Relaxed structures from a DFT study of I on P's site in free-standing monolayer phosphorene

They can include metastable forms and reference structures, such as a clean host or a free molecule. Learned potentials proposed many of the starting structures, and made any amorphous part.

A slab (IP143, charge +2), relaxed in r2SCAN+rVV10:
144
Lattice="19.7268 0 0 0 27.5215 0 0 0 18" pbc="T T F"
P 1.556 2.78 6.744
P 3.384 26.886 6.706
P 4.856 2.748 6.916
P 1.645 25.545 6.863
P 5.049 25.458 6.868
P 6.608 27.019 6.897
P 8.176 2.718 7.025
P 3.207 4.205 7.041
P 6.53 4.188 7.036
P 3.321 22.495 7.036
P 6.627 22.474 7.037
P 8.294 25.605 7.009
P 0.276 27.275 6.997
P 9.841 4.167 7.12
P 1.612 7.26 7.149
P 4.892 7.267 7.104
P 8.188 7.273 7.107
P 11.482 7.275 7.125
P 3.253 8.734 7.109
P 6.538 8.729 7.101
P 9.834 8.737 7.101
P 13.134 8.734 7.117
P 19.691 8.718 7.144
P 1.635 11.874 7.107
P 4.924 11.88 7.097
P 8.212 11.88 7.095
P 11.505 11.876 7.101
P 14.795 11.87 7.113
P 18.079 11.869 7.119
P 3.279 13.343 7.103
P 6.57 13.345 7.099
P 9.861 13.341 7.101
P 13.153 13.338 7.109
P 16.438 13.339 7.116
P 19.72 13.341 7.113
P 1.652 16.471 7.109
P 4.946 16.471 7.102
P 8.244 16.475 7.107
P 11.537 16.479 7.116
P 14.818 16.477 7.123
P 18.095 16.475 7.122
P 0.012 17.942 7.112
P 3.3 17.936 7.098
P 6.595 17.934 7.101
P 9.892 17.938 7.114
P 13.18 17.947 7.123
P 16.458 17.947 7.128
P 4.965 21.023 7.058
P 8.282 21.026 7.08
P 1.645 21.066 7.081
P 11.582 21.08 7.114
P 14.864 21.125 7.147
P 18.098 21.091 7.127
P 9.914 22.512 7.08
P 0.011 22.554 7.104
P 13.209 22.57 7.139
P 11.591 25.67 7.126
P 9.906 27.1 7.066
P 11.479 2.698 7.185
P 13.144 4.145 7.224
P 19.59 4.136 7.222
P 18.058 7.238 7.19
P 14.778 7.26 7.151
P 16.43 8.72 7.154
P 16.499 22.604 7.151
P 14.936 25.825 7.285
P 13.192 27.184 7.26
P 14.735 2.628 7.393
P 16.456 3.986 7.414
P 18.234 25.992 7.41
P 16.525 27.373 7.474
P 18.13 2.548 7.7
P 1.298 1.312 8.437
P 3.198 0.239 8.746
P 4.764 1.785 8.94
P 6.447 0.353 8.979
P 4.986 24.811 9.018
P 1.715 24.868 9.024
P 8.075 1.828 9.089
P 6.614 23.337 9.116
P 3.33 23.371 9.103
P 8.247 24.808 9.115
P 9.74 0.39 9.157
P 3.239 4.927 9.182
P 6.531 4.949 9.152
P 9.814 4.991 9.214
P 4.882 6.399 9.186
P 8.158 6.435 9.194
P 1.65 6.454 9.249
P 11.447 6.474 9.227
P 3.274 9.577 9.198
P 6.554 9.576 9.189
P 9.842 9.579 9.189
P 13.133 9.581 9.203
P 16.424 9.581 9.231
P 19.714 9.58 9.222
P 1.633 11.046 9.2
P 4.916 11.044 9.187
P 8.198 11.04 9.185
P 11.488 11.042 9.191
P 14.779 11.047 9.208
P 18.071 11.048 9.215
P 0.007 14.171 9.204
P 3.293 14.174 9.195
P 6.58 14.176 9.19
P 9.871 14.173 9.193
P 13.159 14.168 9.201
P 16.447 14.169 9.207
P 1.65 15.642 9.201
P 4.937 15.641 9.194
P 8.228 15.637 9.196
P 11.518 15.634 9.204
P 14.804 15.635 9.211
P 18.091 15.638 9.211
P 0.027 18.782 9.201
P 3.308 18.779 9.184
P 6.601 18.774 9.189
P 9.903 18.776 9.203
P 13.192 18.789 9.213
P 16.47 18.78 9.221
P 4.957 20.241 9.165
P 8.253 20.233 9.182
P 11.545 20.247 9.204
P 1.669 20.252 9.179
P 14.836 20.256 9.226
P 18.112 20.25 9.215
P 0.085 23.398 9.189
P 9.897 23.353 9.168
P 13.207 23.39 9.233
P 11.533 24.826 9.21
P 11.36 1.866 9.278
P 0.018 4.977 9.296
P 13.104 5.029 9.292
P 14.749 6.501 9.262
P 18.082 6.452 9.302
P 16.536 23.436 9.25
P 14.856 24.862 9.313
P 12.993 0.392 9.373
P 16.388 5.044 9.408
P 18.2 24.897 9.372
P 14.581 1.9 9.502
P 16.292 0.527 9.619
P 17.713 2.194 9.954
I 19.313 0.881 11.294

A slab (IP143, charge +2), relaxed in r2SCAN+rVV10:
144
Lattice="19.7268 0 0 0 27.5215 0 0 0 18" pbc="T T F"
P 16.339 4.057 7.031
P 3.366 26.833 6.981
P 4.853 2.736 7.203
P 1.566 2.793 7.199
P 5.047 25.416 7.196
P 1.645 25.451 7.21
P 6.602 26.995 7.19
P 0.221 27.126 7.232
P 8.122 2.725 7.257
P 11.387 2.709 7.303
P 14.634 2.652 7.331
P 6.495 4.215 7.307
P 9.764 4.202 7.33
P 13.036 4.192 7.279
P 8.292 25.572 7.323
P 9.898 27.087 7.325
P 3.212 4.195 7.384
P 19.667 4.254 7.35
P 11.593 25.659 7.443
P 1.628 7.33 7.504
P 4.889 7.326 7.471
P 8.181 7.314 7.467
P 11.459 7.277 7.505
P 18.05 7.285 7.505
P 3.261 8.811 7.512
P 6.542 8.789 7.516
P 9.836 8.778 7.534
P 4.968 21.01 7.5
P 8.293 21.024 7.522
P 1.635 21.054 7.526
P 0 22.541 7.54
P 3.317 22.479 7.466
P 6.629 22.469 7.456
P 9.919 22.525 7.506
P 13.178 27.203 7.497
P 14.794 7.2 7.596
P 13.155 8.678 7.619
P 16.388 8.715 7.585
P 19.682 8.761 7.556
P 11.512 11.848 7.638
P 1.626 11.875 7.624
P 4.927 11.883 7.611
P 8.216 11.869 7.616
P 18.068 11.862 7.646
P 3.275 13.343 7.62
P 6.578 13.347 7.618
P 9.873 13.325 7.633
P 16.422 13.322 7.649
P 19.707 13.337 7.633
P 1.648 16.461 7.62
P 4.948 16.459 7.612
P 8.25 16.462 7.62
P 11.536 16.465 7.637
P 14.809 16.466 7.645
P 18.086 16.465 7.638
P 0.005 17.931 7.611
P 3.299 17.925 7.593
P 6.599 17.925 7.596
P 9.895 17.934 7.611
P 13.175 17.941 7.625
P 16.449 17.938 7.629
P 11.59 21.094 7.568
P 14.857 21.132 7.603
P 18.08 21.091 7.577
P 13.215 22.593 7.565
P 16.488 22.613 7.588
P 14.961 25.898 7.641
P 18.068 2.748 7.678
P 14.784 11.849 7.66
P 13.15 13.323 7.65
P 16.541 27.47 7.732
P 18.167 25.983 7.754
P 1.335 1.115 8.705
P 3.287 0.166 9.045
P 16.428 4.805 9.118
P 4.79 1.783 9.224
P 6.474 0.342 9.269
P 8.076 1.854 9.33
P 9.754 0.426 9.395
P 11.334 1.951 9.426
P 13.015 4.849 9.427
P 6.507 4.932 9.444
P 4.983 24.836 9.365
P 1.709 24.871 9.4
P 14.541 2.115 9.529
P 0.055 4.948 9.47
P 9.767 4.917 9.467
P 3.242 4.959 9.51
P 18.031 6.293 9.542
P 4.89 6.419 9.53
P 8.148 6.405 9.523
P 3.336 23.386 9.514
P 6.622 23.373 9.511
P 8.245 24.865 9.461
P 13.013 0.535 9.557
P 11.428 6.371 9.554
P 1.639 6.471 9.574
P 6.55 9.538 9.639
P 3.276 9.553 9.634
P 1.666 20.27 9.632
P 4.959 20.263 9.617
P 8.253 20.268 9.636
P 0.066 23.427 9.605
P 9.903 23.414 9.569
P 13.213 23.48 9.633
P 11.533 24.91 9.557
P 14.75 6.196 9.654
P 9.835 9.52 9.655
P 13.134 9.503 9.713
P 16.424 9.516 9.688
P 19.706 9.535 9.667
P 1.623 11.01 9.699
P 4.919 11.024 9.687
P 8.2 11.004 9.691
P 11.491 10.979 9.713
P 14.776 10.98 9.737
P 18.06 10.998 9.722
P 0.002 14.171 9.719
P 3.29 14.172 9.709
P 6.582 14.171 9.708
P 9.872 14.163 9.721
P 13.154 14.164 9.736
P 16.441 14.166 9.733
P 1.647 15.643 9.712
P 4.937 15.642 9.705
P 8.232 15.639 9.712
P 11.514 15.638 9.728
P 14.798 15.637 9.735
P 18.084 15.64 9.728
P 0.02 18.802 9.682
P 3.309 18.797 9.662
P 6.606 18.794 9.667
P 9.904 18.805 9.683
P 13.186 18.815 9.698
P 16.461 18.804 9.704
P 11.545 20.286 9.668
P 14.83 20.287 9.692
P 18.105 20.273 9.672
P 16.511 23.497 9.666
P 18.188 24.94 9.748
P 14.859 24.965 9.69
P 16.359 0.929 9.799
P 17.554 2.873 9.868
I 0.508 1.239 11.019

A slab (IP143, charge +2), relaxed in r2SCAN+rVV10:
144
Lattice="19.7268 0 0 0 27.5215 0 0 0 18" pbc="T T F"
P 0 26.867 7.293
P 1.645 16.473 7.514
P 4.935 16.47 7.518
P 8.222 16.471 7.522
P 11.506 16.471 7.521
P 14.793 16.471 7.518
P 18.082 16.473 7.514
P 0 17.936 7.533
P 3.29 17.939 7.53
P 6.578 17.943 7.529
P 9.864 17.946 7.53
P 13.15 17.943 7.528
P 16.437 17.939 7.529
P 8.218 2.702 7.645
P 11.51 2.702 7.645
P 9.864 4.173 7.648
P 8.22 7.267 7.643
P 11.508 7.267 7.643
P 6.572 8.733 7.624
P 9.864 8.738 7.622
P 13.155 8.733 7.624
P 1.644 11.859 7.589
P 4.932 11.858 7.582
P 8.22 11.858 7.574
P 11.507 11.858 7.574
P 14.796 11.858 7.581
P 18.083 11.859 7.589
P 0.001 13.325 7.568
P 3.288 13.326 7.564
P 6.576 13.328 7.553
P 9.864 13.33 7.551
P 13.152 13.328 7.553
P 16.44 13.326 7.563
P 1.64 21.113 7.575
P 4.926 21.089 7.58
P 8.213 21.072 7.573
P 11.514 21.072 7.573
P 14.802 21.089 7.58
P 18.087 21.113 7.575
P 9.864 22.537 7.594
P 6.575 22.552 7.61
P 13.152 22.552 7.61
P 4.931 25.642 7.649
P 8.221 25.622 7.609
P 11.506 25.622 7.609
P 14.796 25.641 7.647
P 3.259 27.088 7.63
P 6.583 27.102 7.641
P 9.864 27.098 7.608
P 13.144 27.101 7.64
P 16.469 27.087 7.628
P 4.951 2.685 7.681
P 14.777 2.686 7.681
P 6.576 4.18 7.663
P 13.151 4.18 7.662
P 1.642 7.255 7.698
P 4.925 7.262 7.661
P 14.803 7.262 7.66
P 18.085 7.255 7.698
P 0.001 8.724 7.664
P 3.28 8.729 7.651
P 16.448 8.729 7.651
P 0 22.568 7.686
P 3.288 22.564 7.655
P 16.439 22.564 7.655
P 1.647 25.569 7.673
P 18.081 25.569 7.671
P 1.607 2.63 7.839
P 18.122 2.631 7.834
P 0.001 4.142 7.8
P 3.268 4.098 7.78
P 16.46 4.098 7.782
P 0 14.192 9.643
P 3.29 14.189 9.64
P 6.578 14.184 9.633
P 9.864 14.182 9.631
P 13.15 14.184 9.632
P 16.438 14.189 9.64
P 1.646 15.654 9.608
P 4.936 15.654 9.612
P 8.221 15.653 9.615
P 11.507 15.653 9.615
P 14.792 15.654 9.612
P 18.082 15.654 9.608
P 3.289 18.747 9.628
P 6.576 18.745 9.629
P 9.864 18.746 9.631
P 13.151 18.745 9.628
P 16.439 18.747 9.627
P 0 18.753 9.63
P 1.646 20.207 9.649
P 18.082 20.207 9.649
P 3.351 0.391 9.742
P 6.637 0.361 9.746
P 9.864 0.388 9.709
P 13.091 0.36 9.745
P 16.378 0.392 9.739
P 8.241 1.864 9.734
P 11.487 1.864 9.734
P 9.864 4.988 9.744
P 8.228 6.465 9.745
P 11.5 6.465 9.745
P 0 9.605 9.731
P 3.292 9.602 9.723
P 6.577 9.593 9.703
P 9.864 9.592 9.701
P 13.151 9.593 9.702
P 16.436 9.602 9.722
P 1.647 11.07 9.693
P 4.938 11.067 9.685
P 8.22 11.062 9.677
P 11.508 11.062 9.676
P 14.79 11.067 9.685
P 18.081 11.07 9.692
P 4.932 20.213 9.654
P 8.22 20.217 9.651
P 11.508 20.217 9.651
P 14.795 20.213 9.654
P 6.584 23.34 9.717
P 9.864 23.327 9.697
P 13.144 23.341 9.716
P 4.942 24.817 9.741
P 8.23 24.806 9.705
P 11.498 24.806 9.705
P 14.786 24.818 9.74
P 5.007 1.828 9.761
P 14.72 1.828 9.76
P 3.308 5.027 9.847
P 6.584 4.994 9.758
P 13.144 4.994 9.757
P 16.42 5.027 9.85
P 1.658 6.486 9.811
P 4.954 6.482 9.765
P 14.773 6.482 9.764
P 18.07 6.486 9.812
P 0 23.32 9.811
P 3.307 23.332 9.766
P 16.42 23.332 9.765
P 1.644 24.773 9.781
P 18.083 24.774 9.78
P 0 5.02 9.856
P 1.994 2.096 9.968
P 17.733 2.099 9.961
I 0 0.574 10.707

A slab (IP143), relaxed in r2SCAN+rVV10:
144
Lattice="19.7268 0 0 0 27.5215 0 0 0 18" pbc="T T F"
P 1.559 2.772 6.735
P 3.389 26.896 6.703
P 1.652 25.548 6.842
P 4.86 2.74 6.903
P 5.051 25.463 6.86
P 6.607 27.03 6.898
P 8.178 2.709 7.014
P 3.21 4.203 7.025
P 6.534 4.188 7.016
P 4.966 21.029 7.024
P 8.283 21.027 7.047
P 1.644 21.073 7.045
P 3.321 22.505 7.014
P 6.629 22.483 7.015
P 8.291 25.606 7.003
P 0.279 27.271 6.969
P 9.84 4.169 7.105
P 1.612 7.258 7.142
P 4.893 7.265 7.092
P 8.187 7.273 7.096
P 11.479 7.272 7.12
P 14.774 7.259 7.146
P 3.252 8.734 7.103
P 6.537 8.735 7.099
P 9.834 8.743 7.1
P 13.13 8.737 7.113
P 16.428 8.72 7.149
P 19.69 8.717 7.137
P 1.635 11.865 7.094
P 4.925 11.87 7.084
P 8.212 11.87 7.085
P 11.502 11.866 7.092
P 14.792 11.862 7.103
P 18.076 11.861 7.106
P 3.279 13.337 7.081
P 6.57 13.341 7.078
P 9.86 13.338 7.083
P 13.15 13.333 7.091
P 16.435 13.333 7.095
P 19.718 13.334 7.09
P 1.651 16.468 7.069
P 4.946 16.467 7.063
P 8.244 16.468 7.071
P 11.536 16.473 7.082
P 14.814 16.473 7.088
P 18.092 16.472 7.083
P 0.01 17.941 7.071
P 3.299 17.935 7.057
P 6.596 17.934 7.06
P 9.891 17.939 7.075
P 13.177 17.948 7.085
P 16.454 17.947 7.089
P 11.579 21.082 7.084
P 14.86 21.129 7.115
P 18.095 21.097 7.091
P 9.912 22.522 7.059
P 0.009 22.56 7.078
P 13.206 22.578 7.115
P 16.496 22.611 7.124
P 11.583 25.664 7.116
P 9.903 27.105 7.06
P 11.479 2.697 7.173
P 19.592 4.132 7.209
P 13.14 4.154 7.216
P 18.056 7.236 7.185
P 13.183 27.182 7.239
P 14.926 25.815 7.261
P 14.73 2.631 7.374
P 16.455 3.987 7.403
P 18.232 25.987 7.371
P 16.518 27.367 7.433
P 18.13 2.548 7.685
P 1.289 1.303 8.419
P 3.199 0.239 8.745
P 4.764 1.795 8.924
P 6.448 0.355 8.978
P 4.988 24.807 9.005
P 1.713 24.866 9
P 9.743 0.389 9.149
P 8.08 1.837 9.078
P 6.53 4.941 9.132
P 3.307 18.775 9.139
P 6.6 18.767 9.144
P 1.669 20.25 9.136
P 4.957 20.239 9.124
P 8.251 20.232 9.144
P 6.614 23.325 9.094
P 9.893 23.343 9.148
P 3.328 23.367 9.081
P 8.245 24.806 9.105
P 3.24 4.918 9.164
P 9.81 4.984 9.198
P 1.652 6.449 9.238
P 4.883 6.397 9.17
P 8.155 6.435 9.179
P 11.44 6.475 9.219
P 3.273 9.577 9.187
P 6.553 9.574 9.183
P 9.84 9.578 9.184
P 13.131 9.579 9.196
P 16.422 9.582 9.221
P 19.713 9.581 9.21
P 1.632 11.048 9.187
P 4.915 11.048 9.175
P 8.197 11.047 9.176
P 11.487 11.047 9.183
P 14.776 11.05 9.198
P 18.07 11.05 9.202
P 0.006 14.176 9.172
P 3.292 14.178 9.164
P 6.579 14.179 9.162
P 9.869 14.176 9.168
P 13.158 14.171 9.175
P 16.445 14.174 9.178
P 1.649 15.648 9.16
P 4.936 15.649 9.155
P 8.227 15.647 9.16
P 11.517 15.643 9.169
P 14.802 15.642 9.175
P 18.089 15.645 9.172
P 0.026 18.78 9.156
P 9.901 18.768 9.162
P 13.19 18.784 9.172
P 16.468 18.777 9.178
P 11.542 20.246 9.169
P 18.11 20.249 9.173
P 14.834 20.256 9.189
P 0.081 23.399 9.162
P 13.205 23.382 9.21
P 16.536 23.438 9.221
P 11.53 24.823 9.194
P 11.364 1.87 9.263
P 0.019 4.973 9.28
P 13.1 5.026 9.281
P 18.082 6.448 9.292
P 14.746 6.503 9.252
P 14.852 24.863 9.287
P 18.199 24.903 9.334
P 12.994 0.387 9.351
P 16.384 5.042 9.395
P 14.584 1.895 9.478
P 16.294 0.514 9.578
P 17.694 2.194 9.93
I 19.316 0.908 11.297

A slab (IP143, charge +1, net moment 1 μB), relaxed in r2SCAN+rVV10:
144
Lattice="19.7268 0 0 0 27.5215 0 0 0 18" pbc="T T F"
P 1.558 2.777 6.745
P 3.387 26.9 6.703
P 1.65 25.553 6.837
P 4.858 2.744 6.92
P 5.05 25.469 6.854
P 6.607 27.032 6.899
P 8.177 2.714 7.033
P 3.209 4.205 7.043
P 6.532 4.187 7.038
P 3.279 13.331 7.044
P 6.57 13.333 7.041
P 9.861 13.329 7.045
P 1.652 16.468 7.021
P 4.946 16.468 7.016
P 8.244 16.471 7.023
P 11.537 16.475 7.033
P 14.816 16.473 7.038
P 18.094 16.471 7.034
P 0.011 17.941 7.022
P 3.299 17.935 7.009
P 6.595 17.933 7.014
P 9.892 17.937 7.027
P 13.179 17.946 7.036
P 16.456 17.946 7.039
P 4.966 21.035 6.988
P 8.282 21.036 7.012
P 1.644 21.079 7.009
P 11.581 21.091 7.047
P 3.321 22.51 6.985
P 6.628 22.488 6.988
P 9.913 22.526 7.031
P 8.292 25.614 6.998
P 0.278 27.277 6.974
P 9.84 4.167 7.126
P 1.612 7.252 7.147
P 4.892 7.259 7.101
P 8.188 7.267 7.105
P 11.481 7.267 7.126
P 3.252 8.727 7.098
P 6.537 8.725 7.094
P 9.834 8.732 7.095
P 13.133 8.728 7.109
P 16.429 8.713 7.143
P 19.691 8.711 7.131
P 1.635 11.859 7.065
P 4.924 11.865 7.056
P 8.212 11.865 7.057
P 11.504 11.861 7.063
P 14.794 11.856 7.074
P 18.077 11.855 7.077
P 13.152 13.326 7.052
P 16.437 13.326 7.056
P 19.719 13.328 7.052
P 14.863 21.137 7.078
P 18.096 21.103 7.054
P 0.01 22.566 7.05
P 13.208 22.584 7.087
P 16.498 22.618 7.096
P 11.586 25.675 7.111
P 9.904 27.109 7.065
P 11.48 2.698 7.191
P 13.143 4.149 7.233
P 19.59 4.134 7.225
P 18.057 7.23 7.189
P 14.776 7.252 7.151
P 13.187 27.188 7.247
P 14.93 25.825 7.26
P 14.733 2.63 7.394
P 16.456 3.987 7.419
P 18.232 25.992 7.373
P 16.521 27.373 7.447
P 18.13 2.549 7.702
P 1.289 1.305 8.428
P 3.195 0.237 8.749
P 4.762 1.788 8.941
P 6.446 0.352 8.984
P 4.986 24.799 8.995
P 1.713 24.858 8.991
P 8.076 1.829 9.095
P 0.007 14.18 9.132
P 3.292 14.182 9.124
P 6.58 14.184 9.122
P 9.87 14.181 9.126
P 13.159 14.176 9.134
P 16.447 14.178 9.137
P 8.227 15.647 9.115
P 11.518 15.644 9.123
P 14.803 15.645 9.129
P 18.09 15.648 9.126
P 1.649 15.651 9.116
P 4.936 15.65 9.111
P 0.026 18.775 9.11
P 3.307 18.772 9.095
P 6.6 18.766 9.101
P 9.902 18.767 9.117
P 13.192 18.781 9.126
P 16.469 18.773 9.132
P 1.668 20.245 9.098
P 4.956 20.234 9.086
P 8.252 20.226 9.105
P 11.544 20.24 9.128
P 18.111 20.244 9.132
P 14.836 20.25 9.148
P 6.613 23.321 9.075
P 9.896 23.338 9.127
P 0.082 23.389 9.143
P 3.328 23.359 9.06
P 8.246 24.796 9.095
P 9.741 0.387 9.16
P 3.239 4.925 9.183
P 6.53 4.948 9.153
P 9.813 4.99 9.218
P 4.882 6.401 9.185
P 8.156 6.438 9.194
P 1.651 6.455 9.248
P 11.444 6.477 9.23
P 3.273 9.586 9.177
P 6.553 9.584 9.172
P 9.841 9.588 9.174
P 13.133 9.589 9.186
P 16.424 9.591 9.211
P 19.714 9.589 9.201
P 1.632 11.056 9.165
P 4.915 11.055 9.154
P 8.198 11.052 9.154
P 11.488 11.053 9.16
P 14.778 11.058 9.175
P 18.071 11.058 9.18
P 13.207 23.377 9.189
P 16.537 23.428 9.202
P 11.532 24.814 9.185
P 11.363 1.864 9.28
P 0.019 4.977 9.296
P 13.104 5.031 9.298
P 14.749 6.506 9.263
P 18.082 6.454 9.301
P 14.854 24.853 9.279
P 18.199 24.891 9.329
P 12.994 0.384 9.364
P 16.387 5.046 9.411
P 14.584 1.891 9.498
P 16.294 0.511 9.596
P 17.701 2.187 9.95
I 19.314 0.885 11.297

A slab (IP143), relaxed in HSE06:
144
Lattice="19.7035 0 0 0 27.4992 0 0 0 18" pbc="T T F"
P 3.386 26.864 6.659
P 1.536 2.76 6.753
P 5.05 25.434 6.821
P 1.653 25.513 6.795
P 4.841 2.737 6.888
P 6.6 27.004 6.864
P 0.29 27.242 6.927
P 8.158 2.707 6.991
P 3.189 4.191 7.027
P 6.515 4.184 6.998
P 1.651 16.455 7.043
P 4.941 16.453 7.037
P 8.235 16.456 7.043
P 0.012 17.927 7.042
P 3.297 17.921 7.029
P 6.589 17.92 7.031
P 9.88 17.926 7.043
P 4.965 21.007 6.987
P 8.278 21.009 7.011
P 1.645 21.051 7.01
P 11.571 21.068 7.05
P 0.013 22.538 7.037
P 3.321 22.481 6.974
P 6.625 22.463 6.976
P 9.904 22.505 7.023
P 8.285 25.584 6.968
P 9.892 27.086 7.03
P 9.821 4.164 7.081
P 1.606 7.255 7.126
P 4.882 7.259 7.074
P 8.172 7.267 7.071
P 11.46 7.269 7.089
P 14.75 7.261 7.11
P 3.244 8.73 7.082
P 6.524 8.729 7.075
P 9.816 8.737 7.071
P 13.108 8.736 7.079
P 16.405 8.718 7.116
P 19.666 8.715 7.113
P 1.632 11.859 7.071
P 4.917 11.863 7.061
P 8.2 11.863 7.059
P 11.485 11.86 7.062
P 14.772 11.857 7.072
P 18.054 11.855 7.079
P 3.274 13.33 7.058
P 6.56 13.333 7.053
P 9.845 13.331 7.055
P 13.132 13.327 7.06
P 16.415 13.326 7.066
P 19.694 13.327 7.065
P 11.522 16.461 7.051
P 14.798 16.461 7.057
P 18.072 16.46 7.054
P 13.162 17.934 7.053
P 16.436 17.933 7.058
P 14.847 21.115 7.082
P 18.075 21.08 7.056
P 13.194 22.564 7.08
P 16.48 22.596 7.09
P 11.574 25.65 7.083
P 11.461 2.692 7.151
P 13.122 4.146 7.195
P 19.559 4.128 7.229
P 18.033 7.235 7.158
P 14.918 25.813 7.238
P 13.17 27.171 7.215
P 18.21 25.972 7.329
P 14.709 2.625 7.365
P 16.432 3.983 7.388
P 16.507 27.363 7.423
P 18.102 2.549 7.71
P 1.269 1.25 8.394
P 3.197 0.209 8.699
P 6.437 0.343 8.934
P 4.75 1.776 8.89
P 1.719 24.84 8.94
P 8.062 1.829 9.04
P 3.329 23.341 9.028
P 6.61 23.303 9.044
P 4.985 24.782 8.954
P 9.727 0.386 9.109
P 3.232 4.924 9.147
P 6.517 4.939 9.101
P 4.875 6.397 9.141
P 8.141 6.431 9.142
P 6.544 9.569 9.146
P 9.826 9.572 9.143
P 4.908 11.043 9.14
P 8.186 11.04 9.136
P 11.47 11.041 9.14
P 0.005 14.168 9.135
P 3.288 14.17 9.129
P 6.572 14.17 9.125
P 9.857 14.167 9.128
P 13.141 14.162 9.133
P 16.424 14.165 9.137
P 1.647 15.639 9.123
P 4.931 15.639 9.118
P 8.218 15.637 9.121
P 11.503 15.634 9.127
P 14.783 15.633 9.133
P 18.067 15.635 9.132
P 0.027 18.767 9.113
P 3.306 18.763 9.097
P 6.596 18.755 9.102
P 9.892 18.756 9.117
P 13.176 18.771 9.126
P 16.45 18.765 9.133
P 1.669 20.236 9.091
P 4.954 20.226 9.079
P 8.245 20.22 9.098
P 11.531 20.233 9.123
P 14.818 20.243 9.143
P 18.091 20.235 9.126
P 9.887 23.325 9.099
P 0.086 23.378 9.108
P 8.238 24.785 9.056
P 11.52 24.806 9.148
P 11.344 1.868 9.228
P 9.795 4.981 9.16
P 13.081 5.029 9.243
P 1.649 6.459 9.214
P 11.421 6.474 9.176
P 14.72 6.51 9.206
P 3.267 9.574 9.153
P 13.112 9.574 9.151
P 16.398 9.578 9.177
P 19.685 9.578 9.174
P 1.627 11.044 9.152
P 14.755 11.045 9.153
P 18.043 11.046 9.162
P 13.195 23.368 9.163
P 16.523 23.425 9.175
P 14.84 24.848 9.246
P 12.97 0.383 9.318
P 0.009 4.994 9.275
P 18.049 6.464 9.257
P 18.188 24.886 9.281
P 16.357 5.054 9.359
P 14.559 1.889 9.457
P 16.274 0.517 9.563
P 17.633 2.23 9.924
I 19.252 1.038 11.341

A slab (IP143, charge -1, net moment 1 μB), relaxed in r2SCAN+rVV10:
144
Lattice="19.7268 0 0 0 27.5215 0 0 0 18" pbc="T T F"
P 1.561 2.681 6.749
P 3.378 26.928 6.823
P 4.858 2.693 6.911
P 8.168 2.69 6.989
P 3.195 4.14 6.962
P 19.624 4.116 7.023
P 6.518 4.156 6.971
P 9.814 4.161 7.025
P 1.609 7.269 7.02
P 4.883 7.273 7.009
P 8.177 7.287 7.016
P 11.467 7.293 7.025
P 14.76 7.276 7.046
P 3.247 8.747 7.025
P 6.525 8.745 7.029
P 19.686 8.728 7.046
P 9.82 8.761 7.028
P 13.12 8.757 7.035
P 1.629 11.875 7.044
P 4.917 11.881 7.042
P 8.203 11.882 7.043
P 11.495 11.878 7.048
P 5.035 25.484 6.952
P 1.647 25.582 6.974
P 8.287 25.61 7.049
P 6.604 27.033 6.961
P 11.463 2.702 7.075
P 16.396 4.13 7.103
P 13.104 4.175 7.072
P 18.051 7.247 7.052
P 16.419 8.73 7.056
P 14.787 11.871 7.052
P 18.072 11.87 7.051
P 3.272 13.348 7.053
P 9.853 13.349 7.054
P 13.145 13.342 7.058
P 16.431 13.342 7.06
P 19.713 13.344 7.058
P 6.561 13.352 7.051
P 1.648 16.479 7.068
P 4.94 16.477 7.063
P 8.237 16.474 7.068
P 11.53 16.475 7.073
P 14.813 16.478 7.076
P 18.093 16.48 7.075
P 3.295 17.947 7.068
P 6.591 17.942 7.069
P 9.885 17.942 7.077
P 13.172 17.949 7.081
P 0.008 17.952 7.078
P 16.454 17.952 7.085
P 4.965 21.04 7.062
P 8.278 21.038 7.078
P 1.642 21.093 7.09
P 11.571 21.08 7.098
P 14.852 21.108 7.11
P 18.112 21.106 7.118
P 3.323 22.52 7.067
P 6.626 22.496 7.059
P 9.911 22.527 7.087
P 0.013 22.586 7.144
P 13.205 22.566 7.12
P 16.488 22.594 7.119
P 11.593 25.662 7.126
P 9.911 27.099 7.07
P 0.265 27.288 7.116
P 14.731 2.692 7.15
P 14.935 25.77 7.248
P 13.214 27.162 7.189
P 18.023 2.629 7.318
P 18.251 25.951 7.437
P 16.528 27.31 7.406
P 1.258 1.344 8.572
P 3.196 0.274 8.86
P 6.472 0.385 9.03
P 4.782 1.823 8.967
P 9.793 0.423 9.142
P 8.114 1.861 9.072
P -0.001 4.932 9.114
P 3.222 4.92 9.077
P 6.519 4.956 9.067
P 9.805 4.995 9.109
P 13.093 5.022 9.149
P 1.615 6.425 9.105
P 4.862 6.401 9.084
P 8.148 6.444 9.095
P 18.072 6.406 9.142
P 11.441 6.478 9.115
P 14.753 6.479 9.141
P 3.263 9.564 9.119
P 6.543 9.568 9.119
P 9.832 9.574 9.12
P 13.124 9.571 9.127
P 16.419 9.562 9.143
P 19.705 9.56 9.136
P 1.62 11.032 9.128
P 4.903 11.038 9.124
P 8.187 11.04 9.125
P 11.481 11.041 9.131
P 14.776 11.034 9.137
P 18.065 11.032 9.138
P 3.285 14.17 9.145
P 6.573 14.171 9.143
P 9.864 14.167 9.146
P 13.155 14.162 9.15
P 4.93 15.641 9.148
P 6.624 23.328 9.143
P 3.332 23.356 9.142
P 4.989 24.803 9.088
P 8.256 24.81 9.147
P 1.724 24.865 9.119
P 11.417 1.912 9.178
P 16.381 4.987 9.173
P 0.001 14.167 9.15
P 16.441 14.164 9.152
P 1.643 15.639 9.152
P 8.222 15.638 9.151
P 11.513 15.633 9.155
P 14.799 15.634 9.159
P 18.085 15.636 9.159
P 0.021 18.776 9.17
P 3.304 18.77 9.157
P 6.599 18.761 9.159
P 9.9 18.759 9.168
P 13.188 18.773 9.172
P 16.465 18.771 9.179
P 1.666 20.245 9.171
P 4.956 20.233 9.155
P 8.252 20.225 9.167
P 11.54 20.236 9.179
P 14.83 20.247 9.188
P 18.105 20.245 9.195
P 0.074 23.402 9.242
P 9.908 23.352 9.174
P 13.211 23.375 9.215
P 16.525 23.405 9.215
P 11.55 24.828 9.207
P 13.093 0.478 9.263
P 14.688 1.996 9.279
P 14.86 24.85 9.287
P 18.163 24.883 9.41
P 16.397 0.616 9.483
P 18.031 2.092 9.521
I 19.48 0.097 11.251
